Relaxed point defects in ZrSc4N4 (C2/m)

Each is one defect in a periodic cell, named by the atoms that it adds and removes. Nearby atoms may have rearranged, and its site needn't be the most stable one. Unless it was free, the lattice is the bulk crystal's, which may come from another functional.

One interstitial H atom (HN20Sc20Zr5), relaxed in r2SCAN with the lattice free:
46
Lattice="-3.9031 0 6.8283 -10.6607 0 0.0384 5.3304 -8.0267 -0.0192" pbc="T T T"
Zr -0.016 -6.422 0.028
Zr -5.346 -4.817 0.048
Zr -0.016 -3.213 0.028
Zr -5.346 -1.607 0.048
Zr -0.016 -0.001 0.028
N 3.846 -6.426 0.715
N -1.483 -4.818 0.725
N -6.813 -3.211 0.744
N -1.485 -1.603 0.734
N -6.813 -0.001 0.749
Sc -2.925 -6.423 1.339
Sc 2.403 -4.815 1.324
Sc -2.927 -3.215 1.344
Sc -2.938 -0.001 1.322
Sc -8.256 -1.607 1.359
N 0.964 -6.426 2.095
N -4.373 -4.817 2.112
N -9.704 -3.212 2.131
N -4.367 -1.603 2.114
N -9.714 -0.001 2.134
Sc -5.702 -6.404 2.711
Sc -0.389 -4.82 2.699
Sc -5.719 -3.209 2.718
Sc -11.033 -1.626 2.731
Sc -5.717 -0.001 2.72
H -1.968 -0.001 3.443
Sc 1.767 -6.404 4.174
Sc -3.547 -4.82 4.186
Sc -8.877 -3.209 4.205
Sc -3.563 -1.626 4.193
Sc -8.879 -0.001 4.204
N -4.899 -6.426 4.79
N 0.438 -4.817 4.773
N -4.892 -3.212 4.792
N -10.229 -1.603 4.809
N -4.882 -0.001 4.79
Sc -1.01 -6.423 5.546
Sc -6.339 -4.815 5.561
Sc -11.669 -3.215 5.58
Sc -6.34 -1.607 5.565
Sc -11.658 -0.001 5.602
N -7.781 -6.426 6.17
N -2.453 -4.818 6.16
N -7.783 -3.211 6.18
N -13.111 -1.603 6.19
N -7.783 -0.001 6.175
